Relaxed point defects in AgInMg2S4 (Pmn21)

Each is one defect in a periodic cell, named by the atoms that it adds and removes. Nearby atoms may have rearranged, and its site needn't be the most stable one. Unless it was free, the lattice is the bulk crystal's, which may come from another functional.

S in place of one Ag atom (Ag5In6Mg12S25, charge +1), loosely relaxed in r2SCAN+rVV10:
48
Lattice="0 6.9392 -6.6012 8.1669 0 -6.6012 -8.1669 -6.9392 -6.6012" pbc="T T T"
S -0.062 -1.203 -17.154
In -0.076 1.15 -16.541
S 6.085 4.608 -14.055
S -0.077 -5.668 -14.034
S -2.125 -2.319 -13.993
S 4.131 1.166 -13.956
S -0.016 1.342 -14.028
S 2.145 -2.302 -13.948
S -4.166 1.161 -13.914
Mg -2.131 -4.615 -13.249
In -4.157 -1.232 -13.229
Mg -2.139 2.293 -13.205
Mg 2.101 2.291 -13.193
S 0.746 -0.775 -12.923
S -2.065 -4.657 -10.79
S 4.152 -1.296 -10.764
S 0.095 -1.151 -10.776
S -2.012 2.326 -10.771
S 6.145 2.335 -10.767
S 2.052 2.354 -10.764
S 1.938 -4.619 -10.743
S -4.144 -1.262 -10.73
S 4.067 5.655 -10.72
Mg -2.097 -2.357 -10.077
Ag -4.159 -5.828 -9.858
Mg 2.155 -2.354 -9.904
Mg -6.18 -2.308 -9.92
Ag 4.1 1.096 -9.857
Ag -4.129 1.156 -9.895
In 0.037 1.297 -9.91
Mg 2.029 4.645 -9.889
Mg 6.054 4.587 -9.811
S -2.026 -2.409 -7.606
S 2.102 -2.377 -7.487
S -0.021 1.207 -7.462
S 1.982 4.583 -7.448
S 4.019 1.141 -7.328
Mg -6.213 -4.716 -6.565
Ag 0.015 -1.206 -6.592
In 4.082 -1.198 -6.582
In -3.881 -1.149 -6.608
Mg -2.017 2.335 -6.604
Mg 2.001 2.297 -6.589
Ag -0.039 5.827 -6.494
S 0 -1.176 -4.057
S 1.961 2.35 -4.134
Mg -2.001 -2.323 -3.279
In -0.04 1.17 -3.301

S in place of one Ag atom (Ag5In6Mg12S25, charge +2, atomic moments summing to 0.7 μB), loosely relaxed in r2SCAN+rVV10:
48
Lattice="0 6.9392 -6.6012 8.1669 0 -6.6012 -8.1669 -6.9392 -6.6012" pbc="T T T"
S -0.041 -1.171 -17.099
In -0.057 1.19 -16.452
S 6.11 4.646 -14.053
S -0.06 -5.672 -14.045
S -2.226 -2.368 -14.026
S -4.14 1.168 -13.957
S -0.024 1.414 -14.003
S 4.114 1.257 -13.948
S 2.097 -2.281 -13.747
Mg -2.115 -4.678 -13.217
In -4.214 -1.174 -13.188
Mg -2.13 2.33 -13.222
Mg 2.067 2.389 -13.224
S 0.324 -1.396 -12.995
S 0.191 -1.247 -10.887
S -2.038 -4.655 -10.777
S -2.02 2.34 -10.787
S 6.185 2.33 -10.8
S 2.099 2.351 -10.793
S 1.98 -4.681 -10.74
S -4.132 -1.257 -10.707
S 4.194 -1.241 -10.691
S 4.078 5.65 -10.743
Mg -2.119 -2.385 -10.038
In 0.056 1.351 -9.994
Ag -4.146 -5.841 -9.909
Mg 2.269 -2.452 -9.905
Mg -6.177 -2.3 -9.921
Ag -4.079 1.144 -9.868
Mg 2.047 4.646 -9.902
Mg 6.075 4.587 -9.886
Ag 4.146 1.176 -9.816
S -2.143 -2.353 -7.59
S 2.063 -2.299 -7.518
S -0.014 1.21 -7.545
S 1.98 4.596 -7.45
S 4.016 1.163 -7.31
Ag -0.067 -1.176 -6.63
In 4.079 -1.185 -6.605
Mg 1.989 2.297 -6.59
Mg -1.981 2.367 -6.639
Mg -6.19 -4.802 -6.539
In -3.849 -0.989 -6.498
Ag -0.02 5.83 -6.439
S 0.035 -1.174 -4.099
S 1.975 2.368 -4.126
Mg -1.946 -2.307 -3.273
In -0.016 1.158 -3.312

S in place of one Mg atom (Ag6In6Mg11S25, charge +2), loosely relaxed in r2SCAN+rVV10:
48
Lattice="0 6.9392 -6.6012 8.1669 0 -6.6012 -8.1669 -6.9392 -6.6012" pbc="T T T"
S 0.029 -1.236 -17.184
In -0.092 1.11 -16.583
S -2.111 -2.385 -14.064
S 0.141 1.244 -14.14
S -0.124 -5.785 -13.962
S -3.859 1.114 -14.005
S 4.076 1.112 -13.997
S 6.045 4.567 -14.033
S 2.03 -2.462 -13.783
Mg -2.15 -4.657 -13.215
In -4.1 -1.214 -13.178
Ag -0.174 -1.057 -13.169
Mg -1.884 2.298 -13.218
Mg 2.106 2.307 -13.171
S 2.039 -4.484 -11.013
S -2.002 -4.57 -10.766
S 1.992 2.342 -10.754
S -1.995 2.356 -10.788
S -4.138 -1.27 -10.684
S 4.14 -1.229 -10.672
S -0.023 -1.126 -10.654
S 6.173 2.312 -10.743
S 4.076 5.652 -10.724
Ag -4.066 -5.83 -9.872
Mg -6.127 -2.417 -9.893
Mg -2.046 -2.267 -9.915
Mg 2.042 -2.116 -9.9
Ag -4.044 1.158 -9.937
In -0.005 1.222 -9.864
Mg 2.049 4.614 -9.866
Mg 6.094 4.593 -9.906
Ag 4.061 1.204 -9.832
S -2.049 -2.365 -7.48
S 2.073 -2.39 -7.501
S -0.025 1.249 -7.408
S 2.07 4.583 -7.422
S 4.007 1.135 -7.305
In 4.045 -1.204 -6.589
Mg -2.054 2.285 -6.583
Mg 2.001 2.297 -6.559
Ag -0.054 5.703 -6.56
S -6.105 -4.446 -6.507
In -3.891 -1.151 -6.487
Ag 0.039 -1.151 -6.538
S 2.006 2.263 -4.093
S 0.014 -1.195 -4.007
Mg -2.003 -2.324 -3.259
In -0.028 1.137 -3.254

S in place of one Mg atom (Ag6In6Mg11S25, charge -2), loosely relaxed in r2SCAN+rVV10:
48
Lattice="0 6.9392 -6.6012 8.1669 0 -6.6012 -8.1669 -6.9392 -6.6012" pbc="T T T"
S -0.053 -1.193 -17.278
S 1.68 2.351 -16.357
In -0.374 1.022 -16.279
S -2.106 -2.368 -14.153
S 2.072 -2.405 -14.115
S 6.107 4.633 -14.062
S 0.094 -5.549 -14.05
S -4.131 1.146 -14.01
S 4.158 1.129 -14.019
S -0.219 1.24 -13.811
Mg 2.016 2.305 -13.607
Mg -1.956 -4.641 -13.281
Ag 0.047 -1.254 -13.271
In -4.094 -1.142 -13.315
Mg -2.275 2.316 -13.08
S -5.456 1.948 -11.561
S 2.075 2.363 -11.018
S -4.051 -1.523 -10.86
S 6.173 2.296 -10.876
S -2.084 -4.622 -10.828
S 4.072 -1.26 -10.772
S -0.01 -1.148 -10.66
S -1.904 2.409 -10.668
S 4.103 5.695 -10.74
Ag -3.788 0.799 -9.964
In 0.13 1.232 -10.032
Mg 6.11 4.544 -9.976
Mg 2.042 4.602 -10.02
Ag -4.2 -5.729 -9.89
Mg -2.003 -2.367 -9.899
Mg -6.15 -2.299 -9.892
Mg 2.024 -2.213 -9.882
Ag 4.059 1.164 -9.933
S 2.065 4.593 -7.571
S -2.105 -2.369 -7.458
S 0.076 1.297 -7.544
S 2.086 -2.182 -7.411
S 4.121 1.204 -7.383
In -4.187 -1.237 -6.684
Mg -1.994 2.295 -6.718
Mg 2.08 2.348 -6.657
Ag -0.096 -1.074 -6.584
In 4.126 -1.13 -6.595
Ag 0.049 5.971 -6.648
S 1.92 2.374 -4.252
S -0.001 -1.139 -4.045
Mg -2.043 -2.241 -3.301
In -0.01 1.211 -3.23

S in place of one Mg atom (Ag6In6Mg11S25, charge +1, atomic moments summing to 0.7 μB), relaxed in r2SCAN+rVV10:
48
Lattice="0 6.9392 -6.6012 8.1669 0 -6.6012 -8.1669 -6.9392 -6.6012" pbc="T T T"
S 0.036 -1.199 -17.169
In -0.06 1.176 -16.616
S -2.106 -2.435 -14.064
S 0.122 1.268 -14.147
S 6.052 4.55 -14.062
S -0.099 -5.834 -13.977
S -3.838 1.004 -14.047
S 4.087 1.149 -13.99
S 2 -2.32 -13.758
Mg -2.09 -4.723 -13.25
In -4.107 -1.273 -13.19
Ag -0.245 -1.027 -13.158
Mg -1.94 2.258 -13.243
Mg 2.091 2.313 -13.187
S 2.049 -4.417 -10.884
S -2.021 -4.573 -10.794
S 1.992 2.324 -10.764
S 6.189 2.324 -10.753
S -2.002 2.352 -10.805
S -4.152 -1.283 -10.687
S 4.149 -1.209 -10.681
S 4.082 5.617 -10.74
S -0.034 -1.127 -10.633
Ag -4.083 -5.847 -9.922
Mg -2.067 -2.288 -9.92
Mg 2.055 -2.088 -9.878
Ag -4.066 1.153 -9.936
In -0.02 1.227 -9.875
Mg 2.042 4.601 -9.881
Mg 6.118 4.602 -9.901
Mg -6.146 -2.407 -9.847
Ag 4.086 1.224 -9.822
S -2.106 -2.388 -7.485
S 2.068 -2.371 -7.484
S -0.031 1.238 -7.417
S 2.063 4.528 -7.439
S 4.004 1.125 -7.294
Ag -0.015 -1.176 -6.575
In 4.068 -1.22 -6.601
Mg -2.047 2.291 -6.582
In -3.952 -1.134 -6.515
Mg 1.993 2.27 -6.533
Ag -0.035 5.669 -6.536
S -5.845 -4.266 -6.38
S 1.976 2.281 -4.081
S 0.02 -1.205 -4.04
Mg -2 -2.323 -3.289
In -0.038 1.115 -3.207

S in place of one Mg atom (Ag6In6Mg11S25, charge -1, atomic moments summing to 0.7 μB), loosely relaxed in r2SCAN+rVV10:
48
Lattice="0 6.9392 -6.6012 8.1669 0 -6.6012 -8.1669 -6.9392 -6.6012" pbc="T T T"
S -0.022 -1.182 -17.251
In -0.194 1.091 -16.377
S 2.055 -2.451 -14.079
S -2.087 -2.399 -14.084
S -3.907 1.059 -14.143
S 6.079 4.593 -14.077
S 0.069 -5.602 -14.029
S 4.097 1.133 -13.971
S -0.047 1.259 -13.921
Mg -1.977 -4.688 -13.264
In -4.077 -1.189 -13.269
Mg 2.053 2.315 -13.288
Ag 0.046 -1.236 -13.246
Mg -2.12 2.32 -13.175
S -2.024 -4.597 -10.804
S -4.087 -1.328 -10.777
S 4.08 -1.254 -10.773
S 6.154 2.318 -10.813
S 2.008 2.358 -10.821
S -2.017 2.368 -10.727
S 4.097 5.641 -10.735
S -0.031 -1.132 -10.646
S 1.85 -4.504 -10.284
Ag -4.181 -5.764 -10.039
In 0.003 1.224 -9.951
Mg -6.142 -2.331 -9.87
Mg -2.044 -2.328 -9.914
Ag -4.123 1.076 -9.928
Ag 4.067 1.151 -9.886
Mg 2.028 4.636 -9.924
Mg 6.13 4.576 -9.912
Mg 2.03 -2.112 -9.835
S -2.098 -2.342 -7.474
S 0.008 1.283 -7.482
S 2.059 4.599 -7.487
S 2.066 -2.28 -7.405
S 4.086 1.165 -7.338
In -4.194 -1.269 -6.674
In 4.106 -1.178 -6.59
Ag -0.064 -1.1 -6.556
Mg -2.041 2.295 -6.644
Mg 2.042 2.324 -6.64
Ag -0.017 5.917 -6.624
S -5.349 -5.038 -5.527
S 1.916 2.362 -4.231
S -0.008 -1.155 -4.025
Mg -2.053 -2.272 -3.315
In -0.028 1.197 -3.213

S in place of one In atom (Ag6In5Mg12S25, charge +3), loosely relaxed in r2SCAN+rVV10:
48
Lattice="0 6.9392 -6.6012 8.1669 0 -6.6012 -8.1669 -6.9392 -6.6012" pbc="T T T"
S 0.005 -0.884 -17.197
S -0.02 1.223 -16.496
S 0.009 1.257 -14.357
S 0.02 -5.698 -14.081
S -2.047 -2.34 -14.011
S 2.082 -2.331 -13.993
S 4.143 1.133 -13.956
S 6.127 4.642 -13.987
S -4.092 1.144 -13.881
Mg -2.023 -4.687 -13.351
In -4.101 -1.237 -13.2
Ag 0.012 -1.014 -13.247
Mg -2.119 2.34 -13.19
Mg 2.176 2.327 -13.22
S -2.059 2.314 -10.753
S 1.939 2.325 -10.804
S -4.012 -1.335 -10.724
S 4.067 -1.339 -10.715
S -0.001 -1.152 -10.739
S 6.176 2.395 -10.728
S 4.044 5.71 -10.718
S -1.797 -4.892 -10.583
S 1.8 -4.817 -10.619
Mg -1.964 -2.272 -9.856
Mg 1.997 -2.237 -9.873
Ag -4.115 1.11 -9.909
Ag 4.039 1.125 -9.946
In -0.033 1.189 -9.863
Mg 2.006 4.623 -9.905
Mg 6.033 4.655 -9.853
Ag -4.242 -5.785 -9.82
Mg -6.052 -2.278 -9.823
S -2.033 -2.362 -7.457
S 2.087 -2.358 -7.471
S -0.002 1.254 -7.42
S 2.027 4.639 -7.433
S 4.08 1.173 -7.349
Mg -6.148 -4.658 -6.675
In -4.027 -1.203 -6.574
In 4.078 -1.178 -6.596
Ag 0.043 -1.14 -6.56
Mg -2.014 2.333 -6.576
Mg 2.038 2.327 -6.64
Ag 0.002 5.883 -6.459
S 1.985 2.428 -4.18
S -0.019 -1.181 -4.037
In 0.004 1.166 -3.37
Mg -2.033 -2.304 -3.243

S in place of one In atom (Ag6In5Mg12S25, charge +1), loosely relaxed in r2SCAN+rVV10:
48
Lattice="0 6.9392 -6.6012 8.1669 0 -6.6012 -8.1669 -6.9392 -6.6012" pbc="T T T"
S -0.009 -1.099 -17.22
S -0.038 1.258 -16.529
S -0.01 1.278 -14.223
S -0.001 -5.688 -14.017
S -2.071 -2.354 -14.026
S 2.072 -2.344 -14.013
S 6.088 4.598 -14.05
S 4.115 1.145 -13.941
S -4.102 1.157 -13.898
Mg 2.085 2.302 -13.256
Mg -2.037 -4.663 -13.208
In -4.099 -1.214 -13.205
Ag -0.008 -1.058 -13.2
Mg -2.072 2.318 -13.232
S -1.978 2.348 -10.788
S 1.983 2.322 -10.814
S -1.97 -4.687 -10.659
S 1.938 -4.692 -10.666
S -4.061 -1.292 -10.732
S 4.081 -1.304 -10.724
S 0.005 -1.161 -10.672
S 6.167 2.36 -10.74
S 4.069 5.682 -10.722
Ag -4.164 -5.77 -9.864
Mg -6.118 -2.258 -9.856
Mg -2.016 -2.289 -9.892
Mg 2.028 -2.301 -9.898
Ag -4.03 1.139 -9.893
Ag 4.069 1.137 -9.882
In 0.004 1.189 -9.886
Mg 2.029 4.611 -9.925
Mg 6.101 4.645 -9.879
S -2.066 -2.344 -7.467
S 2.078 -2.349 -7.468
S 2.065 4.597 -7.471
S 0.004 1.268 -7.426
S 4.084 1.163 -7.311
Mg -6.149 -4.648 -6.588
In -4.068 -1.199 -6.587
In 4.084 -1.197 -6.597
Ag 0.009 -1.142 -6.554
Mg -2.032 2.316 -6.585
Mg 2.045 2.318 -6.6
Ag -0.003 5.778 -6.527
S 1.984 2.412 -4.148
S 0.005 -1.148 -4.016
Mg -2.024 -2.303 -3.293
In 0 1.202 -3.291

S in place of one In atom (Ag6In5Mg12S25, charge +2, atomic moments summing to 0.7 μB), loosely relaxed in r2SCAN+rVV10:
48
Lattice="0 6.9392 -6.6012 8.1669 0 -6.6012 -8.1669 -6.9392 -6.6012" pbc="T T T"
S 0.004 -1.498 -17.302
S -0.036 1.383 -16.491
S -0.008 1.389 -14.359
S 0.021 -5.732 -14.039
S -2.051 -2.363 -13.99
S 2.078 -2.354 -13.993
S 4.109 1.166 -13.983
S 6.103 4.613 -14.045
S -4.099 1.154 -13.856
Ag 0.012 -0.976 -13.326
Mg 2.145 2.376 -13.258
Mg -1.996 -4.682 -13.24
In -4.092 -1.236 -13.187
Mg -2.119 2.389 -13.225
S -0.014 -1.074 -10.773
S -2.067 2.335 -10.79
S 1.965 2.323 -10.832
S -4.074 -1.318 -10.71
S 4.063 -1.316 -10.732
S 6.15 2.247 -10.742
S 4.107 5.64 -10.714
S 1.78 -4.596 -10.583
S -1.804 -4.665 -10.538
Mg -1.982 -2.154 -9.854
Mg 1.975 -2.14 -9.866
Ag 4.013 1.11 -9.869
Ag -4.172 1.152 -9.946
In -0.038 1.248 -9.892
Mg 6.08 4.508 -9.851
Mg 2.049 4.602 -9.92
Ag -4.136 -5.877 -9.795
Mg -6.075 -2.411 -9.841
S -2.052 -2.29 -7.451
S 2.08 -2.287 -7.458
S 2.066 4.61 -7.464
S 0.003 1.291 -7.444
S 4.112 1.183 -7.297
Mg -6.159 -4.658 -6.589
In -4.075 -1.162 -6.59
In 4.109 -1.174 -6.584
Mg -2.031 2.322 -6.588
Mg 2.05 2.32 -6.616
Ag 0.024 -1.089 -6.536
Ag 0.004 5.826 -6.475
S 2.058 2.279 -4.162
S 0.008 -1.212 -4.017
Mg -2.046 -2.307 -3.288
In 0.022 1.138 -3.335

Ag in place of one S atom (Ag7In6Mg12S23, charge +1), loosely relaxed in r2SCAN+rVV10:
48
Lattice="0 6.9392 -6.6012 8.1669 0 -6.6012 -8.1669 -6.9392 -6.6012" pbc="T T T"
S -0.001 -1.073 -17.21
In 0.309 1.368 -16.682
S 0.021 1.338 -14.155
S -0.117 -5.753 -14.067
S -2.11 -2.317 -14.07
S 1.983 -2.286 -14.063
S 6.025 4.582 -14.032
S 4.058 1.138 -13.802
S -4.122 1.193 -13.822
Mg -2.003 2.315 -13.27
Mg -2.105 -4.612 -13.235
In -4.126 -1.214 -13.228
Ag -0.102 -0.995 -13.219
Mg 1.988 2.312 -13.173
Ag -5.404 2.236 -10.904
S -1.896 -4.601 -10.807
S -2.033 2.334 -10.789
S 4.015 -1.417 -10.721
S -4.13 -1.318 -10.744
S -0.064 -1.128 -10.667
S 1.997 2.339 -10.738
S 6.113 2.375 -10.714
S 4.046 5.72 -10.687
Mg -2.063 -2.358 -9.943
Mg -6.211 -2.306 -9.928
Ag 4.062 1.038 -9.905
In 0.002 1.214 -9.873
Mg 2.016 4.635 -9.893
Mg 6.121 4.713 -9.913
Ag -3.956 -5.718 -9.827
Mg 1.917 -2.181 -9.806
Ag -3.53 0.764 -9.545
S -2.122 -2.334 -7.494
S 2.053 -2.34 -7.413
S -0.038 1.282 -7.408
S 2.042 4.577 -7.447
S 4.033 1.164 -7.343
Mg -6.244 -4.633 -7.043
In -4.127 -1.257 -6.59
In 4.058 -1.161 -6.55
Ag -0.053 -1.134 -6.57
Mg 2.019 2.3 -6.551
Mg -2.063 2.322 -6.541
Ag -0.04 5.718 -6.52
S 1.996 2.304 -4.082
S -0.047 -1.204 -4.031
Mg -2.06 -2.329 -3.253
In -0.071 1.155 -3.342

Ag in place of one S atom (Ag7In6Mg12S23, charge +3), loosely relaxed in r2SCAN+rVV10:
48
Lattice="0 6.9392 -6.6012 8.1669 0 -6.6012 -8.1669 -6.9392 -6.6012" pbc="T T T"
S 0.036 -0.963 -17.368
In -0.6 1.04 -16.167
S -1.847 -2.336 -14.184
S 2.04 -2.182 -14.084
S 0.054 -5.667 -14.024
S 4.013 1.21 -13.974
S 6.039 4.607 -13.954
S -0.109 1.345 -13.872
S -4.131 1.148 -13.725
In -3.9 -1.345 -13.409
Mg -1.977 -4.6 -13.249
Mg 2.03 2.359 -13.169
Ag 0.015 -1.072 -12.998
Mg -2.129 2.435 -13.009
Ag -6.158 0.297 -12.135
S -4.094 -1.328 -10.893
S -1.994 -4.402 -10.783
S 6.088 2.284 -10.773
S 4.108 -1.261 -10.712
S 2.036 2.331 -10.743
S -2.058 2.407 -10.605
S 4.148 5.748 -10.571
S -0.014 -1.046 -10.52
Mg 6.194 4.562 -10.033
Mg -6.15 -2.115 -9.897
Mg 2.08 4.604 -9.9
Ag -3.933 -5.719 -9.792
Mg -2.038 -2.158 -9.791
Ag -3.796 0.82 -9.781
In 0 1.339 -9.804
Ag 4.035 1.098 -9.732
Mg 2.08 -1.625 -9.569
Mg -6.037 -4.525 -7.887
S -2.132 -2.297 -7.395
S 2.161 4.518 -7.444
S 2.093 -2.263 -7.288
S 0.023 1.323 -7.33
S 4.106 1.216 -7.212
Ag 0.037 5.699 -6.874
In -4.113 -1.113 -6.563
Mg -2.087 2.283 -6.617
Ag -0.059 -1.091 -6.525
In 4.113 -1.115 -6.441
Mg 2.065 2.291 -6.429
S 0.011 -1.221 -3.977
S 1.975 2.393 -3.895
In -0.135 1.106 -3.331
Mg -2.056 -2.251 -3.182

Ag in place of one S atom (Ag7In6Mg12S23, charge -1), loosely relaxed in r2SCAN+rVV10:
48
Lattice="0 6.9392 -6.6012 8.1669 0 -6.6012 -8.1669 -6.9392 -6.6012" pbc="T T T"
S 0.009 -1.174 -17.29
In 0.004 1.154 -16.187
S 0.005 -5.596 -14.155
S -2.075 -2.343 -14.112
S 2.099 -2.347 -14.13
S -4.032 1.173 -13.955
S 6.074 4.665 -14.05
S 4.047 1.155 -13.879
Ag 0.013 0.862 -13.497
Mg -2.035 -4.642 -13.2
In -4.054 -1.176 -13.191
Mg -2.177 2.405 -12.942
Mg 2.195 2.418 -12.904
Ag 0.019 -1.876 -12.803
S 6.202 2.373 -10.932
S -1.963 -4.652 -10.799
S 1.944 -4.635 -10.833
S -4.053 -1.3 -10.726
S 4.016 -1.235 -10.708
In -0.01 1.201 -10.73
S 4.109 5.728 -10.695
S -2.236 2.46 -10.556
S 2.204 2.469 -10.52
S 0.001 -1.337 -10.396
Mg -6.157 -2.324 -10.016
Mg 6.168 4.632 -9.99
Ag -4.099 -5.685 -9.927
Mg -2.074 -2.44 -9.86
Mg 2.038 4.761 -9.863
Mg 2.075 -2.443 -9.84
Ag -4.263 1.085 -9.817
Ag 4.272 1.141 -9.837
S -0.005 1.343 -7.831
S -2.082 -2.361 -7.4
S 2.072 -2.358 -7.381
S 2.08 4.687 -7.431
S 4.095 1.179 -7.318
Mg -1.959 2.287 -6.816
Mg 1.954 2.303 -6.818
Ag -0.01 -0.878 -6.704
Mg -6.104 -4.656 -6.635
In -4.095 -1.198 -6.57
In 4.075 -1.16 -6.559
Ag -0.021 5.914 -6.588
S 2.003 2.345 -4.322
S -0.011 -1.13 -4.115
In 0.007 1.238 -3.42
Mg -2.061 -2.187 -3.275

Ag in place of one S atom (Ag7In6Mg12S23, charge -3), relaxed in r2SCAN+rVV10:
48
Lattice="0 6.9392 -6.6012 8.1669 0 -6.6012 -8.1669 -6.9392 -6.6012" pbc="T T T"
S -0.031 -0.84 -17.058
S 0.007 -5.681 -14.36
S -3.991 1.177 -14.017
S 6.115 4.673 -13.994
S -2.068 -2.272 -13.897
S 2.033 -2.234 -13.918
S 4.119 1.204 -13.885
S -0.002 0.88 -13.738
Mg -2.062 -4.706 -13.535
In -4.14 -1.129 -13.194
Mg -1.906 2.246 -13.177
Mg 1.932 2.221 -13.233
Ag 0.022 -1.269 -12.106
S -2.12 -4.901 -11.145
S 2.203 -4.875 -11.099
S 4.23 -1.244 -10.8
S -1.925 2.405 -10.767
S 1.941 2.43 -10.839
S -4.133 -1.207 -10.722
S 4.043 5.628 -10.732
S -6.049 -4.355 -10.582
Mg -2.194 -2.618 -10.505
S 6.004 2.559 -10.535
Mg 2.255 -2.592 -10.436
Ag 3.902 1.147 -9.97
Ag -4.09 -5.855 -9.933
Mg 2.032 4.6 -9.863
Mg -6.269 -2.048 -9.785
In 0.043 0.921 -9.753
Ag -3.943 1.245 -9.811
Mg 6.209 4.889 -9.773
In 0.028 -4.834 -9.61
Ag 0.01 -1.821 -9.381
S -2.092 -2.469 -7.754
S 2.14 -2.47 -7.734
S 3.93 1.158 -7.402
S 2.013 4.649 -7.418
Mg -6.129 -4.654 -6.886
In -3.956 -1.213 -6.712
Ag 0.021 -1.332 -6.585
In 3.99 -1.205 -6.628
S -0.037 1.273 -6.56
Mg -2.123 2.447 -6.378
Mg 2.07 2.418 -6.414
Ag -0.019 6.031 -6.341
S 0.026 -1.21 -4.024
In -0.015 1.292 -3.769
Mg -1.973 -2.337 -3.237

Ag in place of one S atom (Ag7In6Mg12S23, charge +2, atomic moments summing to 0.6 μB), loosely relaxed in r2SCAN+rVV10:
48
Lattice="0 6.9392 -6.6012 8.1669 0 -6.6012 -8.1669 -6.9392 -6.6012" pbc="T T T"
S -0.102 -1.137 -17.217
In 0.08 1.269 -16.499
S -1.96 -2.35 -14.055
S 2.047 -2.203 -14.098
S 0.023 -5.654 -14.029
S -0.011 1.365 -14.028
S 6.136 4.665 -13.972
S 4.055 1.222 -13.924
S -4.134 1.149 -13.715
In -4.022 -1.326 -13.333
Mg -2.017 -4.622 -13.163
Mg -2.042 2.386 -13.164
Ag 0.005 -0.99 -13.132
Mg 2.023 2.335 -13.15
Ag -6.011 0.737 -11.767
S -4.152 -1.293 -10.823
S -1.96 -4.519 -10.728
S 4.092 -1.291 -10.741
S 2.006 2.325 -10.718
S 6.059 2.319 -10.748
S -2.053 2.382 -10.716
S -0.04 -1.072 -10.608
S 4.047 5.708 -10.604
Mg -6.224 -2.182 -9.936
Mg -2.054 -2.246 -9.876
Mg 2.004 4.601 -9.873
Mg 6.068 4.587 -9.884
Ag -3.932 -5.773 -9.776
Ag -3.881 0.942 -9.77
Ag 4.021 1.07 -9.755
In -0.037 1.293 -9.829
Mg 2.039 -1.737 -9.663
Mg -6.052 -4.554 -7.881
S -2.112 -2.297 -7.458
S 2.126 -2.301 -7.358
S -0.002 1.297 -7.352
S 2.077 4.52 -7.421
S 4.087 1.186 -7.22
In -4.09 -1.137 -6.606
Ag -0.014 -1.137 -6.566
Mg -2.057 2.352 -6.591
In 4.14 -1.161 -6.471
Ag 0.133 5.86 -6.511
Mg 2.047 2.27 -6.445
S -0.036 -1.221 -4.016
S 1.967 2.328 -3.9
In -0.182 1.098 -3.313
Mg -2.072 -2.295 -3.206

Ag in place of one S atom (Ag7In6Mg12S23, charge -2, atomic moments summing to 0.3 μB), loosely relaxed in r2SCAN+rVV10:
48
Lattice="0 6.9392 -6.6012 8.1669 0 -6.6012 -8.1669 -6.9392 -6.6012" pbc="T T T"
S 0.012 -1.14 -17.279
In -0.001 1.18 -16.101
S -0.062 -5.607 -14.161
S -2.094 -2.377 -14.13
S 2.071 -2.301 -14.126
S 6.105 4.681 -14.052
S -4.258 1.2 -13.995
S 4.195 1.142 -13.887
Ag -0.034 0.911 -13.485
Mg -2.081 -4.643 -13.198
In -3.996 -1.104 -13.189
Mg -2.282 2.231 -12.98
Mg 2.218 2.265 -12.961
Ag -0.029 -1.825 -12.793
S 6.211 2.39 -10.938
S -1.953 -4.632 -10.81
S 1.935 -4.628 -10.82
In 0.012 1.201 -10.817
S -4.038 -1.293 -10.718
S 4.018 -1.231 -10.702
S 4.127 5.755 -10.698
S -2.221 2.468 -10.559
S 2.228 2.509 -10.541
S 0.004 -1.341 -10.363
Mg -6.154 -2.291 -10.01
Mg 6.178 4.648 -9.992
Ag -4.082 -5.652 -9.938
Ag 4.259 1.159 -9.851
Mg -2.067 -2.44 -9.82
Mg 2.076 -2.444 -9.817
Ag -4.251 1.101 -9.823
Mg 2.066 4.772 -9.847
S 0.052 1.309 -7.816
S -2.103 -2.445 -7.359
S 2.101 -2.426 -7.361
S 2.133 4.696 -7.416
S 4.082 1.149 -7.324
Mg -1.873 2.301 -6.826
Mg 1.976 2.319 -6.82
Ag -0.01 -0.942 -6.727
Mg -6.237 -4.59 -6.611
In -4.081 -1.199 -6.577
In 4.07 -1.195 -6.564
Ag 0.032 5.901 -6.581
S 1.995 2.374 -4.32
S 0.006 -1.123 -4.108
In 0.008 1.245 -3.425
Mg -2.056 -2.191 -3.286

Ag in place of one Mg atom (Ag7In6Mg11S24, charge -1), relaxed in r2SCAN+rVV10:
48
Lattice="0 6.9392 -6.6012 8.1669 0 -6.6012 -8.1669 -6.9392 -6.6012" pbc="T T T"
S -0.003 -1.164 -17.22
In 0.027 1.197 -16.485
S -2.072 -2.36 -14.062
S 2.045 -2.24 -14.095
S 6.079 4.587 -14.084
S -0.067 -5.731 -14.047
S -4.021 1.133 -13.964
S -0.011 1.307 -14.007
S 4.113 1.182 -13.882
Mg -2.028 -4.644 -13.215
In -4.063 -1.163 -13.217
Ag -0.018 -1.108 -13.159
Mg -2.069 2.308 -13.206
Mg 2.052 2.316 -13.228
S -1.985 -4.61 -10.77
S -2.005 2.336 -10.755
S 2 2.345 -10.773
S 6.169 2.351 -10.768
S -4.07 -1.298 -10.744
S 4.083 -1.274 -10.734
S 4.09 5.647 -10.741
S 2.039 -4.614 -10.633
S 0.004 -1.17 -10.601
Ag -4.089 -5.802 -9.883
Mg -6.124 -2.307 -9.9
Mg -2.04 -2.332 -9.905
Mg 2.047 -2.332 -9.898
Ag 4.081 1.141 -9.875
In -0.001 1.191 -9.913
Mg 2.04 4.628 -9.904
Mg 6.14 4.631 -9.894
Ag -4.073 1.094 -9.827
S -2.096 -2.335 -7.46
S 2.102 4.587 -7.467
S 2.083 -2.323 -7.446
S 0.009 1.284 -7.44
S 4.078 1.164 -7.322
Ag -6.131 -4.613 -6.563
In -4.125 -1.199 -6.618
In 4.095 -1.19 -6.606
Ag -0.017 -1.137 -6.575
Mg -2.024 2.32 -6.598
Mg 2.05 2.318 -6.595
Ag 0.005 5.774 -6.562
S 1.985 2.339 -4.164
S 0.004 -1.173 -4.033
Mg -2.041 -2.309 -3.323
In -0.011 1.185 -3.264
